Relaxed point defects in Ba3BPO7 (P63mc)

Each is one defect in a periodic cell, named by the atoms that it adds and removes. Nearby atoms may have rearranged, and its site needn't be the most stable one. Unless it was free, the lattice is the bulk crystal's, which may come from another functional.

One O vacancy (B6Ba18O41P6, charge +2), loosely relaxed in r2SCAN:
71
Lattice="8.2815 4.7813 0 0 9.5627 0 0 0 14.7233" pbc="T T T"
Ba 0.015 3.184 1.702
Ba 2.78 7.933 1.855
Ba 5.559 12.749 1.854
O 2.819 3.34 2.613
O 1.555 5.511 2.63
O 7.05 5.457 2.622
O 1.28 10.23 2.609
O 5.5 8.134 2.655
O 6.756 10.297 2.658
O 4.325 10.261 3.233
P 0.024 0.154 3.338
P 2.646 4.689 3.334
O 3.963 5.459 3.279
O 0.015 8.191 3.315
P 5.645 9.495 3.352
O 0.043 0.722 4.788
Ba 2.631 1.674 4.835
O 2.188 4.398 4.793
O 6.05 9.259 4.838
Ba 5.669 6.477 4.882
Ba 8.273 10.958 4.89
O 3.935 7.387 6.946
B 5.432 3.199 7.017
O 5.487 4.59 6.992
O 1.524 7.293 7.002
B 2.702 8.035 7.014
O 6.609 12.017 6.953
O 4.191 2.547 7.084
O 2.647 9.436 7.072
O 0.17 4.529 7.225
O 7.187 7.152 7.222
Ba 2.873 4.948 7.285
B 7.879 8.195 7.304
Ba 5.281 9.693 7.322
Ba 8.194 14.162 7.285
Ba 5.494 6.328 9.294
Ba 0.023 6.426 9.301
Ba 2.838 11.11 9.455
O 6.767 8.847 9.798
O 0.122 1.391 9.877
O 1.605 3.988 9.898
O 2.802 6.183 9.921
O 7.092 13.609 9.914
O 4.293 8.828 10.147
O 5.549 10.988 10.207
O 4.047 4.081 10.422
O 1.245 8.798 10.474
P 2.704 4.804 10.612
P 8.23 4.826 10.613
P 5.608 9.498 10.593
O 2.333 4.998 12.088
O 7.838 5.087 12.074
O 5.822 9.321 12.097
Ba 8.272 7.971 12.316
Ba 2.871 7.842 12.404
Ba 5.672 12.75 12.409
O 1.598 2.264 14.271
O 2.804 9.742 14.331
B 2.803 11.132 14.32
O 4.007 11.828 14.336
O 0.024 4.977 14.413
O 6.747 7.054 14.428
O 5.539 4.96 14.476
B 0.039 6.364 14.463
B 5.551 6.35 14.48
O 4.342 7.035 14.497
O 1.237 7.068 14.465
O 7.121 11.85 14.475
Ba 2.773 4.738 14.682
Ba 5.557 9.546 14.699
Ba 0.047 9.57 14.655

One Ba vacancy (B6Ba17O42P6, charge -2), loosely relaxed in r2SCAN:
71
Lattice="8.2815 4.7813 0 0 9.5627 0 0 0 14.7233" pbc="T T T"
Ba 0.003 0.273 0.046
Ba 2.522 4.642 0.054
Ba 5.756 9.431 0.061
Ba 5.513 3.185 1.878
Ba 2.76 7.971 1.871
O 2.893 3.402 2.63
O 7.021 5.337 2.629
O 1.657 5.604 2.64
O 5.369 8.192 2.636
O 1.266 10.114 2.635
O 6.646 10.373 2.634
P 0.001 0.084 3.362
P 2.697 4.736 3.356
O 4.031 5.482 3.38
P 5.589 9.528 3.353
O 4.269 10.3 3.375
O 8.278 12.9 3.413
O 0.001 0.675 4.797
O 2.203 4.452 4.799
O 6.077 9.244 4.799
Ba 2.492 1.747 4.919
Ba 0.004 6.057 4.913
Ba 5.79 6.531 4.918
O 4.306 2.506 6.978
O 5.54 4.577 6.973
O 1.565 7.252 6.976
O 3.975 7.287 6.963
B 2.76 7.966 6.976
O 2.741 9.358 6.971
O 6.716 12.035 6.965
B 5.521 12.748 6.978
O 1.2 2.494 7.275
B 0.001 3.185 7.295
O 0.002 4.57 7.277
Ba 2.82 4.811 7.312
O 7.084 7.275 7.278
Ba 5.457 9.592 7.316
Ba 8.28 14.275 7.304
Ba 2.74 1.603 9.207
Ba 0.001 6.358 9.203
Ba 5.544 6.385 9.197
O 4.037 4.068 10.034
O 2.783 6.236 10.017
O 1.257 8.817 10.032
O 4.249 8.852 10.027
O 5.5 11.021 10.032
O 7.035 13.599 10.015
O 0.004 1.392 10.232
O 1.557 4.083 10.23
O 6.73 8.867 10.215
P 2.842 4.828 10.641
P 0.001 9.469 10.642
P 5.445 9.607 10.64
O 3.008 4.936 12.161
O 5.29 9.691 12.162
O 8.269 14.048 12.161
Ba 8.275 7.972 12.256
Ba 5.52 3.188 12.427
Ba 2.753 7.969 12.425
O 1.751 2.177 13.87
O -0.001 5.212 13.885
O 6.529 6.957 13.889
B 5.376 6.293 14.293
B 2.901 11.076 14.281
B 8.28 11.323 14.294
O 5.405 4.926 14.485
O 4.207 7.004 14.478
O 1.198 7.199 14.488
O 2.87 9.708 14.474
O 4.071 11.786 14.475
O 7.08 11.98 14.482

One B vacancy (B5Ba18O42P6, charge -3), relaxed in r2SCAN:
71
Lattice="8.2815 4.7813 0 0 9.5627 0 0 0 14.7233" pbc="T T T"
Ba 0.001 0.016 0.039
Ba 2.747 4.773 0.04
Ba 5.538 9.553 0.04
Ba 5.521 3.189 1.816
Ba 2.76 7.97 1.817
Ba 8.28 7.97 1.918
O 3.975 5.486 2.561
O 4.304 10.266 2.566
O 8.278 12.941 2.562
O 1.247 0.736 2.736
O 2.747 3.335 2.738
O 1.497 5.498 2.739
O 7.03 5.52 2.742
O 5.532 8.114 2.738
O 6.782 10.278 2.734
P 2.772 4.792 3.239
P 5.509 9.572 3.239
P 8.28 14.33 3.239
O 2.892 4.862 4.754
O 0.001 9.41 4.754
O 5.391 9.642 4.754
Ba 5.401 6.301 5.11
Ba 0.007 6.515 5.11
Ba 2.882 11.089 5.11
O 1.594 2.268 7.011
O 0.002 5.039 7.027
O 6.678 7.043 7.027
B 5.518 3.187 7.082
O 5.342 4.549 7.078
O 3.85 7.139 7.058
O 1.492 7.445 7.084
B 2.759 7.973 7.082
O 2.934 9.335 7.07
O 4.426 11.917 7.076
O 6.786 12.221 7.057
Ba 2.456 4.608 7.34
Ba 8.28 5.134 7.339
Ba 5.828 9.387 7.338
Ba 5.411 6.314 9.045
Ba 2.864 11.096 9.036
Ba 8.278 11.283 9.045
O 1.486 4.049 10.197
O 3.985 4.04 10.186
O 7.025 4.092 10.198
O 2.728 6.216 10.2
O 8.278 6.253 10.195
O 4.293 8.823 10.189
O 6.792 8.83 10.199
O 1.255 8.875 10.191
O 5.548 10.998 10.195
P 0.001 0.031 10.704
P 2.737 4.766 10.703
P 5.542 9.55 10.702
O 0.007 0.016 12.249
O 2.756 4.765 12.248
O 5.525 9.554 12.248
Ba 5.514 3.19 12.303
Ba 2.757 7.976 12.304
Ba 8.279 7.967 12.303
B 2.76 1.593 14.435
O 1.558 2.287 14.438
O 3.963 2.289 14.416
O 5.519 4.985 14.411
B 5.519 6.375 14.433
O 1.202 7.071 14.411
O 4.317 7.069 14.401
O 6.721 7.069 14.448
O 2.76 9.767 14.414
O 8.28 9.769 14.443
B 8.28 11.158 14.43
O 7.077 11.851 14.398

One B vacancy (B5Ba18O42P6, charge -2, atomic moments summing to 0.9 μB), relaxed in r2SCAN:
71
Lattice="8.2815 4.7813 0 0 9.5627 0 0 0 14.7233" pbc="T T T"
Ba 0.011 0.016 0.034
Ba 2.75 4.766 0.027
Ba 5.536 9.556 0.033
Ba 2.766 7.965 1.808
Ba 5.535 12.755 1.809
Ba 8.267 7.967 1.902
O 3.981 5.484 2.568
O 0.005 8.153 2.574
O 4.29 10.279 2.591
O 1.257 0.732 2.762
O 2.751 3.33 2.766
O 1.502 5.493 2.783
O 7.038 5.514 2.79
O 5.523 8.124 2.774
O 6.772 10.285 2.768
P 2.787 4.79 3.258
P 0.011 9.535 3.26
P 5.495 9.583 3.263
O 2.933 4.86 4.775
O 0.035 9.376 4.777
O 5.361 9.666 4.781
Ba 2.871 11.099 5.007
Ba 5.437 6.323 5.084
Ba 0.013 6.478 5.067
O 1.453 2.389 6.971
O 0.08 4.946 7.018
O 6.729 7.029 7.037
O 3.875 7.276 7.044
O 5.397 4.523 7.07
O 1.496 7.416 7.089
B 2.726 8.034 7.083
O 2.8 9.417 7.077
O 4.316 11.958 7.085
O 6.709 12.095 7.053
B 5.475 12.713 7.082
Ba 5.796 9.381 7.335
Ba 2.589 4.725 7.366
Ba 8.218 5.017 7.351
Ba 5.468 6.343 9.08
Ba 0.001 6.443 9.095
Ba 2.846 11.108 9.137
O 7.042 4.084 10.143
O 2.736 6.205 10.147
O 0.022 1.461 10.17
O 1.501 4.035 10.19
O 3.997 4.039 10.168
O 4.284 8.836 10.165
O 6.786 8.842 10.16
O 1.266 8.858 10.192
O 5.532 11.004 10.194
P 0.006 0.02 10.686
P 2.749 4.767 10.688
P 5.537 9.551 10.691
O 2.772 4.795 12.23
O 8.253 4.791 12.228
O 5.538 9.526 12.232
Ba 5.535 3.209 12.306
Ba 2.774 7.948 12.307
Ba 8.262 7.965 12.31
O 1.559 2.287 14.426
O 3.966 2.289 14.401
O 0 4.984 14.446
O 5.525 4.986 14.417
B 0.001 6.373 14.428
B 5.524 6.375 14.44
O 1.206 7.067 14.407
O 4.321 7.068 14.406
O 2.762 9.766 14.397
B 2.763 11.156 14.419
O 7.081 11.85 14.394
O 6.726 7.07 14.46

One interstitial O atom (B6Ba18O43P6, charge -2), relaxed in r2SCAN:
73
Lattice="8.2815 4.7813 0 0 9.5627 0 0 0 14.7233" pbc="T T T"
Ba 2.782 4.759 0.024
Ba 5.517 9.585 0.024
Ba 8.251 14.321 0.023
Ba 2.753 7.962 1.844
Ba 8.274 7.961 1.844
Ba 5.514 12.745 1.952
O 2.63 3.413 2.64
O 3.874 5.56 2.634
O 7.152 5.564 2.639
O 0.109 8.194 2.635
O 4.269 10.132 2.642
O 6.751 10.137 2.634
O 1.39 5.565 2.844
O 5.515 7.983 2.839
O 1.355 10.343 2.836
P 0.08 0.047 3.256
P 2.666 4.828 3.257
P 5.513 9.454 3.256
O 5.512 12.743 4.373
O 2.808 4.748 4.778
O 5.517 9.614 4.777
O 8.225 14.309 4.776
Ba 5.515 5.809 4.89
Ba 3.238 11.429 4.894
Ba 7.791 11.431 4.884
O 1.22 2.517 7.052
O 3.943 7.233 7.055
O 7.091 7.232 7.063
O 1.532 7.298 7.066
B 2.757 7.961 7.061
B 8.277 7.961 7.06
O 2.795 9.353 7.06
O 8.24 9.352 7.064
O 5.518 4.565 7.299
Ba 2.664 4.828 7.323
Ba 5.515 9.452 7.321
Ba 0.083 9.607 7.323
O 4.318 12.05 7.3
O 6.715 12.051 7.295
B 5.517 12.743 7.28
Ba 5.515 6.34 9.163
Ba 2.777 11.163 9.161
Ba 8.252 11.163 9.167
O 1.506 4.052 10.076
O 2.753 6.22 10.085
O 8.274 6.218 10.076
O 1.245 8.834 10.072
O 4.266 8.836 10.075
O 6.768 8.835 10.075
O 3.996 4.061 10.252
O 5.516 10.986 10.265
O 7.038 13.622 10.269
P 2.715 4.797 10.667
P 5.518 9.506 10.667
P 0.04 9.581 10.668
O 2.587 4.864 12.196
O 5.518 9.347 12.195
O 0.185 9.661 12.195
Ba 2.751 7.966 12.337
Ba 8.274 7.963 12.337
Ba 5.504 3.186 12.359
O 5.515 5.018 14.292
O 3.924 11.824 14.298
O 7.108 11.823 14.271
O 1.526 2.268 14.383
O 0.017 4.963 14.391
B 0.024 6.351 14.362
B 5.515 6.403 14.366
O 1.222 7.05 14.392
O 4.311 7.091 14.38
O 6.719 7.092 14.393
O 2.73 9.745 14.394
B 2.724 11.132 14.369

One interstitial O atom (B6Ba18O43P6, charge -1, atomic moments summing to 0.8 μB), relaxed in r2SCAN:
73
Lattice="8.2815 4.7813 0 0 9.5627 0 0 0 14.7233" pbc="T T T"
Ba 2.757 4.774 0.027
Ba 5.516 9.559 0.022
Ba 8.272 14.334 0.026
Ba 2.753 7.962 1.838
Ba 8.279 7.961 1.838
Ba 5.512 12.744 1.881
O 2.677 3.381 2.666
O 3.924 5.535 2.663
O 7.103 5.539 2.667
O 0.063 8.161 2.667
O 4.265 10.185 2.668
O 6.756 10.192 2.664
O 1.436 5.538 2.849
O 5.517 8.035 2.841
O 1.311 10.316 2.838
P 2.712 4.799 3.273
P 5.513 9.507 3.272
P 0.035 9.582 3.27
O 5.518 12.742 4.431
O 2.826 4.737 4.798
O 8.211 4.743 4.796
O 5.514 9.63 4.797
Ba 5.517 6.052 4.924
Ba 3.026 11.307 4.922
Ba 8.001 11.31 4.924
O 1.212 2.505 7.004
O 3.949 7.246 7.007
O 7.083 7.246 7.019
O 1.538 7.286 7.021
B 2.756 7.962 7.017
B 8.277 7.963 7.017
O 2.779 9.355 7.014
O 8.254 9.355 7.018
O 5.518 4.567 7.21
O 4.316 12.05 7.207
O 6.717 12.051 7.208
B 5.517 12.743 7.212
Ba 2.698 4.807 7.341
Ba 5.514 9.492 7.346
Ba 0.047 9.588 7.341
Ba 5.516 6.346 9.163
Ba 2.778 11.162 9.158
Ba 8.252 11.163 9.166
O 1.508 4.049 10.077
O 2.757 6.217 10.087
O 8.272 6.216 10.073
O 1.242 8.832 10.071
O 4.265 8.837 10.075
O 6.767 8.838 10.084
O 4.004 4.056 10.212
O 5.515 10.995 10.223
O 7.03 13.618 10.237
P 2.727 4.788 10.656
P 5.514 9.521 10.658
P 0.029 9.575 10.658
O 2.629 4.836 12.189
O 5.511 9.395 12.189
O 0.153 9.643 12.187
Ba 2.756 7.968 12.333
Ba 8.275 7.96 12.334
Ba 5.502 12.738 12.369
O 1.546 2.279 14.395
O 5.514 4.987 14.374
B 0.001 6.364 14.398
B 5.515 6.377 14.401
O 1.202 7.061 14.402
O 4.311 7.069 14.39
O 6.718 7.069 14.403
O 2.749 9.757 14.406
O 8.28 9.757 14.401
B 2.747 11.145 14.407
O 3.95 11.84 14.385
O 7.08 11.84 14.357

O in place of one B atom (B5Ba18O43P6, charge +1), loosely relaxed in r2SCAN:
72
Lattice="8.2815 4.7813 0 0 9.5627 0 0 0 14.7233" pbc="T T T"
Ba 0.005 0.012 0.01
Ba 2.76 4.769 0.003
Ba 5.524 9.555 0.011
Ba 0 3.183 1.827
Ba 5.517 3.185 1.757
Ba 2.761 7.974 1.757
O 4.005 5.507 2.658
O 4.27 10.286 2.671
O 8.274 12.906 2.661
O 1.248 0.721 2.802
O 2.758 3.342 2.804
O 1.51 5.504 2.829
O 7.03 5.506 2.828
O 5.518 8.122 2.806
O 6.765 10.286 2.81
P 2.793 4.798 3.295
P 0.002 9.53 3.296
P 5.489 9.579 3.295
O 2.921 4.851 4.828
O 0.023 9.397 4.828
O 5.383 9.638 4.828
Ba 5.444 6.339 4.893
Ba 2.831 11.115 4.891
Ba 8.276 11.245 4.892
O 1.173 2.508 6.999
O -0.001 4.542 7.001
O 7.104 7.288 7.013
O 4.303 2.507 7.08
B 5.52 3.188 7.085
O 5.541 4.583 7.08
O 1.562 7.253 7.078
O 3.977 7.29 7.072
B 2.759 7.969 7.086
O 2.741 9.363 7.077
O 6.717 12.036 7.066
Ba 2.824 4.818 7.379
Ba 5.454 9.6 7.376
Ba 8.279 14.27 7.378
O 0.001 3.188 7.498
Ba 0.002 6.406 9.262
Ba 5.492 6.357 9.278
Ba 2.788 11.143 9.273
O 0.002 1.441 10.02
O 1.518 4.06 9.99
O 6.773 8.839 10.013
O 2.766 6.22 10.144
O 1.251 8.841 10.13
O 5.523 11.001 10.126
O 7.04 13.621 10.138
O 4.014 4.062 10.163
O 4.277 8.842 10.151
P 0.006 0.03 10.639
P 2.728 4.762 10.641
P 5.557 9.548 10.639
O 0.011 0.123 12.168
O 2.603 4.707 12.166
O 5.659 9.511 12.167
Ba 0.003 3.189 12.349
Ba 2.75 7.971 12.353
Ba 5.525 12.74 12.353
B 2.756 1.595 14.412
O 1.553 2.289 14.429
O 3.961 2.288 14.388
O 0.001 4.978 14.448
O 5.524 4.984 14.382
B 0.002 6.367 14.421
B 5.526 6.375 14.407
O 1.205 7.065 14.399
O 4.321 7.067 14.37
O 6.728 7.07 14.437
O 2.757 9.768 14.388
O 7.082 11.845 14.386

O in place of one P atom (B6Ba18O43P5, charge +1), loosely relaxed in r2SCAN:
72
Lattice="8.2815 4.7813 0 0 9.5627 0 0 0 14.7233" pbc="T T T"
Ba 2.762 4.777 0.001
Ba 0.007 9.56 0.024
Ba 5.524 9.562 0.005
Ba 5.447 3.145 1.783
Ba -0.001 3.274 1.783
Ba 2.835 7.929 1.776
O 1.176 0.679 2.754
O 2.691 3.339 2.763
O 4.045 5.444 2.762
O 7.107 5.464 2.756
O 1.545 5.568 2.762
O 5.59 8.121 2.762
O 0.003 8.208 2.761
O 4.234 10.225 2.76
O 6.736 10.346 2.766
O 0 0.003 3.263
P 2.759 4.783 3.302
P 5.519 9.564 3.302
O 8.278 4.789 4.695
O 2.753 4.781 4.836
O 5.516 9.565 4.836
Ba 0.002 6.303 5.044
Ba 5.463 6.408 5.035
Ba 2.823 11.185 5.038
O 1.204 2.477 7.02
O 5.535 4.584 7.029
O 1.542 7.281 7.035
O 7.079 7.258 7.035
O 2.746 9.366 7.032
O 6.738 12.063 7.019
B 0.001 3.172 7.052
O 0.001 4.561 7.068
O 3.949 7.282 7.058
B 2.746 7.977 7.054
O 4.332 12.062 7.07
B 5.535 12.757 7.051
Ba 2.759 4.785 7.412
Ba 8.279 4.78 7.368
Ba 5.516 9.565 7.409
Ba 0.002 6.377 9.189
Ba 5.52 6.372 9.187
Ba 2.76 11.155 9.192
O 0.001 1.44 10.094
O 1.519 4.055 10.113
O 4.017 4.067 10.117
O 2.753 6.222 10.116
O 1.252 8.843 10.094
O 4.272 8.849 10.113
O 6.77 8.835 10.116
O 5.531 11.004 10.116
O 7.037 13.623 10.087
P 0.002 9.561 10.635
P 2.763 4.78 10.656
P 5.525 9.562 10.656
O 2.763 4.779 12.19
O 5.524 9.557 12.189
O 8.279 14.338 12.171
Ba 0.004 3.176 12.326
Ba 2.747 7.975 12.328
Ba 5.53 12.753 12.325
B 2.753 1.589 14.436
O 1.551 2.286 14.435
O -0.001 4.993 14.411
O 5.523 4.982 14.447
B 5.525 6.372 14.44
O 1.204 7.075 14.448
O 4.322 7.066 14.403
O 6.727 7.069 14.449
O 2.756 9.762 14.443
B 8.281 11.165 14.438
O 3.957 11.846 14.412
O 7.076 11.856 14.437

Ba in place of one O atom (B6Ba19O41P6, charge -4), loosely relaxed in r2SCAN:
72
Lattice="8.2815 4.7813 0 0 9.5627 0 0 0 14.7233" pbc="T T T"
Ba 5.443 9.612 0.027
Ba 5.503 3.259 1.823
Ba 2.678 7.971 1.824
Ba 8.256 7.98 1.958
O 2.801 3.422 2.611
O 1.196 10.213 2.599
O 6.987 5.434 2.676
O 1.548 5.576 2.68
O 5.382 8.207 2.7
O 4.142 10.361 2.696
O 6.63 10.363 2.705
O 4.037 5.58 2.818
O 8.233 12.839 2.823
P 2.77 4.829 3.239
P 8.248 14.315 3.232
P 5.383 9.644 3.251
O 0.016 0.117 4.756
O 2.674 4.72 4.763
O 5.37 9.648 4.775
Ba 2.46 1.764 4.944
Ba 5.761 6.577 4.937
Ba 8.228 10.846 4.947
B 8.226 8.002 6.744
B 5.453 3.22 6.906
O 5.485 4.604 6.887
O 1.513 7.284 6.889
O 3.907 7.332 6.889
B 2.694 8.006 6.903
O 2.674 9.393 6.94
O 6.641 12.067 6.884
O 4.239 2.545 6.956
O 1.161 2.511 7.143
O 7.016 7.288 7.161
O 8.243 9.397 7.195
Ba 2.738 4.821 7.304
Ba 8.236 4.766 7.298
Ba 5.416 9.618 7.327
Ba 5.261 6.425 9.136
Ba 8.114 11.349 9.172
Ba 2.983 11.034 9.255
Ba 8.206 7.948 9.555
O 1.281 8.857 9.834
O 4.066 4.058 9.864
O 7.155 4.63 9.995
O 2.342 5.832 9.991
O 4.293 8.85 10.043
O 5.55 10.962 10.03
P 5.741 9.42 10.616
P 2.994 4.682 10.785
P 0.189 9.372 10.797
O 2.072 3.541 11.208
O 0.674 1.14 11.371
O 3.663 5.28 12.035
O 0.013 8.369 11.954
Ba 2.997 7.96 12.241
O 5.329 9.69 12.184
Ba 5.603 12.563 12.243
Ba 8.031 8.147 12.662
B 2.722 1.619 14.419
O 3.924 2.316 14.361
Ba 8.272 4.821 14.407
O 2.72 9.791 14.355
O 1.528 2.309 14.524
Ba 2.728 4.781 14.523
O 5.493 5 14.523
O 1.178 7.099 14.526
O 4.268 7.081 14.52
O 7.044 11.902 14.515
B 5.47 6.385 14.568
B 8.248 11.21 14.574
O 6.654 7.099 14.678
O 8.221 9.828 14.687

Ba in place of one O atom (B6Ba19O41P6, charge -3, atomic moments summing to 1.2 μB), loosely relaxed in r2SCAN:
72
Lattice="8.2815 4.7813 0 0 9.5627 0 0 0 14.7233" pbc="T T T"
O 8.189 9.858 0.019
Ba 5.392 9.624 0.088
Ba 5.486 3.282 1.828
Ba 2.657 7.968 1.834
Ba 8.243 7.989 1.961
O 2.791 3.423 2.59
O 1.192 10.214 2.578
O 6.986 5.436 2.663
O 1.543 5.579 2.67
O 5.386 8.21 2.721
O 4.139 10.361 2.688
O 6.625 10.374 2.744
O 4.037 5.577 2.819
O 8.234 12.838 2.845
P 2.765 4.827 3.222
P 8.248 14.321 3.222
P 5.373 9.649 3.267
O 0.024 0.157 4.745
O 2.658 4.702 4.747
O 5.328 9.656 4.789
Ba 2.506 1.735 4.905
Ba 5.77 6.556 4.923
Ba 8.255 10.841 4.944
B 8.266 7.979 6.737
O 4.299 2.51 6.919
B 5.503 3.199 6.917
O 5.522 4.583 6.903
O 1.545 7.266 6.93
O 3.941 7.297 6.908
B 2.733 7.979 6.917
O 2.728 9.364 6.932
O 6.698 12.054 6.945
O 1.21 2.479 7.135
O 0.015 4.586 7.243
O 7.064 7.246 7.185
Ba 2.765 4.771 7.258
Ba 0 9.543 7.26
Ba 5.513 9.572 7.301
Ba 5.18 6.364 9.109
Ba 3.075 10.998 9.137
Ba 8.178 11.422 9.171
Ba 0 3.067 9.498
O 4.017 3.957 9.845
O 7.212 4.844 9.909
O 2.309 5.747 9.905
O 1.322 8.998 9.897
O 4.384 8.788 10.093
O 5.654 10.899 10.059
P 5.748 9.414 10.705
P 2.985 4.657 10.767
P 0.16 9.434 10.819
O 2.054 3.58 11.315
O 0.556 1.124 11.593
O 8.164 13.081 11.824
O 3.749 5.344 11.916
O 5.332 9.707 12.239
Ba 2.873 7.966 12.292
Ba 5.515 12.579 12.3
Ba 7.997 8.221 12.724
O 2.678 9.81 14.338
B 2.679 1.638 14.406
O 3.884 2.333 14.356
Ba 8.235 4.852 14.368
O 1.487 2.334 14.509
Ba 2.695 4.8 14.456
O 5.461 5.019 14.474
B 5.438 6.403 14.549
O 1.136 7.135 14.514
O 4.233 7.097 14.487
O 7.004 11.919 14.499
B 8.212 11.234 14.585
O 6.619 7.116 14.677

B in place of one O atom (B7Ba18O41P6, charge -1), loosely relaxed in r2SCAN:
72
Lattice="8.2815 4.7813 0 0 9.5627 0 0 0 14.7233" pbc="T T T"
Ba 2.713 4.779 0.043
Ba 5.495 9.529 0.036
Ba 2.672 7.988 1.844
Ba 5.437 12.693 1.792
Ba 8.274 7.905 1.868
O 8.118 12.818 2.401
O 1.119 0.664 2.495
O 6.869 5.387 2.49
O 1.517 5.492 2.666
O 5.579 8.141 2.66
O 4.246 10.252 2.711
O 2.729 3.315 2.834
O 4.008 5.466 2.838
P 8.138 14.237 3.041
O 6.723 10.331 3.052
P 2.721 4.778 3.315
P 5.452 9.523 3.336
B 0.412 9.702 4.74
O 2.595 4.851 4.842
O 5.22 9.323 4.839
Ba 0.204 6.47 4.975
Ba 5.62 6.452 4.957
Ba 2.805 11.137 5.057
O 6.799 12.099 6.942
O 5.589 4.616 6.972
B 5.595 12.789 7.001
O 0.071 4.632 7.076
O 4.047 7.298 7.13
O 4.395 12.091 7.062
O 1.277 2.558 7.218
B 0.07 3.24 7.161
O 1.649 7.29 7.243
O 7.139 7.342 7.183
B 2.845 7.997 7.217
O 2.859 9.383 7.274
Ba 0.076 0.058 7.444
Ba 2.837 4.809 7.387
Ba 5.588 9.606 7.37
Ba 0.048 6.403 9.176
Ba 5.561 6.407 9.18
Ba 2.799 11.169 9.224
O 0.008 1.453 10.136
O 1.512 4.091 10.13
O 4.014 4.078 10.094
O 7.035 4.066 10.096
O 1.259 8.847 10.147
O 5.535 11 10.081
O 2.778 6.241 10.221
O 4.3 8.827 10.182
O 6.796 8.846 10.174
P 8.277 4.784 10.648
P 2.772 4.775 10.682
P 5.543 9.58 10.679
O 2.796 4.674 12.212
O 8.244 4.776 12.175
O 5.536 9.659 12.211
Ba 5.479 12.723 12.323
Ba 0.006 3.196 12.354
Ba 2.746 7.989 12.353
O 5.45 4.976 14.333
O 1.156 7.028 14.324
O 6.667 7.056 14.336
O 7.029 11.797 14.332
B 2.724 1.579 14.417
O 1.525 2.277 14.407
O 3.927 2.274 14.408
B 5.464 6.363 14.374
O 4.263 7.064 14.409
O 2.727 9.754 14.398
B 8.236 11.116 14.385
O 8.241 9.725 14.455
Ba 8.206 4.746 14.661

B in place of one O atom (B7Ba18O41P6, charge -3), loosely relaxed in r2SCAN:
72
Lattice="8.2815 4.7813 0 0 9.5627 0 0 0 14.7233" pbc="T T T"
Ba 2.768 4.781 0.089
Ba 5.522 9.557 0.09
Ba 0.007 3.093 1.87
Ba 2.682 8.018 1.865
Ba 5.605 12.794 1.87
O 7.039 5.499 2.282
O 0.003 8.131 2.294
O 1.243 10.277 2.298
O 4.032 5.445 2.744
O 5.582 8.133 2.741
O 2.702 3.341 2.778
O 1.544 5.548 2.753
O 4.248 10.239 2.759
O 6.738 10.335 2.774
P 8.275 4.785 3.03
P 2.76 4.785 3.312
P 5.518 9.564 3.311
O 2.766 4.811 4.838
B 8.25 4.793 4.785
O 5.506 9.543 4.837
Ba 5.712 6.266 4.916
Ba 0.005 6.614 4.933
Ba 2.552 11.032 4.937
O 0.002 4.607 7.131
O 4.292 12.038 7.123
O 1.207 2.532 7.224
B 5.496 3.173 7.19
O 5.48 4.56 7.234
O 1.587 7.25 7.237
O 3.987 7.261 7.164
O 7.072 7.317 7.238
B 2.783 7.955 7.207
B 8.281 7.998 7.194
O 2.795 9.343 7.234
O 6.691 12.031 7.223
Ba 2.76 4.778 7.36
Ba 8.261 4.789 7.439
Ba 5.525 9.564 7.359
Ba 2.747 1.594 9.178
Ba 5.535 6.366 9.191
Ba 8.275 11.169 9.178
O 1.259 8.838 10.142
O 0.002 1.449 10.17
O 3.997 4.038 10.164
O 1.5 4.085 10.159
O 2.787 6.221 10.182
O 4.288 8.821 10.178
O 6.784 8.866 10.169
O 5.494 11.005 10.158
O 7.029 13.618 10.168
P 2.761 4.775 10.699
P 0.008 9.558 10.667
P 5.525 9.568 10.699
O 2.76 4.757 12.234
O 0.029 9.543 12.191
O 5.535 9.578 12.234
Ba 0.008 3.203 12.357
Ba 2.763 7.969 12.358
Ba 5.507 12.736 12.357
O 1.598 2.311 14.287
O 5.486 5.004 14.286
B 5.497 6.389 14.341
O 1.207 7.022 14.294
O 6.691 7.091 14.286
O 2.803 9.788 14.293
O 7.078 11.805 14.288
O 0 4.953 14.429
B 0.001 6.342 14.355
O 4.294 7.082 14.401
B 2.791 11.172 14.356
O 3.993 11.867 14.434
Ba 0.004 9.562 14.681

B in place of one P atom (B7Ba18O42P5, charge -2), loosely relaxed in r2SCAN:
72
Lattice="8.2815 4.7813 0 0 9.5627 0 0 0 14.7233" pbc="T T T"
Ba 2.766 4.781 0.069
Ba 5.52 9.557 0.07
Ba 8.28 4.783 0.157
Ba 5.689 3.288 1.916
Ba 8.279 7.77 1.914
Ba 2.589 8.07 1.923
O 1.21 0.703 2.728
O 7.066 5.483 2.728
O 8.277 12.945 2.728
O 2.749 3.343 2.754
O 1.512 5.51 2.774
O 4.009 5.499 2.754
O 5.523 8.123 2.754
O 4.268 10.282 2.78
O 6.764 10.291 2.751
B 8.278 4.783 3.239
P 2.762 4.782 3.297
P 5.524 9.562 3.297
Ba 2.547 1.479 4.836
O 2.775 4.774 4.827
O 8.279 4.785 4.757
Ba 5.73 6.256 4.835
O 5.543 9.555 4.828
Ba 8.276 11.399 4.835
O 1.201 2.507 7.062
O 4.306 2.486 7.119
B 5.505 3.179 7.094
O 0 4.59 7.115
O 5.51 4.57 7.07
O 1.568 7.268 7.067
O 3.974 7.268 7.102
O 7.078 7.286 7.072
B 2.776 7.96 7.088
B 8.28 7.987 7.094
O 2.772 9.351 7.064
O 6.711 12.05 7.063
Ba 8.279 4.782 7.225
Ba 2.758 4.783 7.352
Ba 5.519 9.564 7.35
Ba 2.749 1.587 9.143
Ba 0 6.388 9.141
Ba 5.531 6.368 9.144
O 0.002 1.442 10.128
O 1.518 4.054 10.132
O 4.017 4.066 10.141
O 2.757 6.224 10.14
O 1.252 8.842 10.124
O 4.272 8.847 10.135
O 6.771 8.835 10.14
O 5.53 11.005 10.137
O 7.035 13.623 10.124
P 2.762 4.781 10.674
P 0.002 9.562 10.664
P 5.524 9.562 10.673
O 2.756 4.778 12.208
O 0.004 9.557 12.202
O 5.52 9.564 12.208
Ba 0 3.172 12.375
Ba 5.532 3.196 12.375
Ba 2.747 7.978 12.375
O 4.315 7.07 14.343
O 1.565 2.291 14.386
O 0.001 4.98 14.362
O 5.514 4.988 14.394
B 0.001 6.365 14.397
B 5.514 6.378 14.391
O 1.205 7.061 14.403
O 6.718 7.074 14.396
O 2.767 9.769 14.4
B 2.769 11.159 14.398
O 7.079 11.841 14.386
O 3.969 11.852 14.365
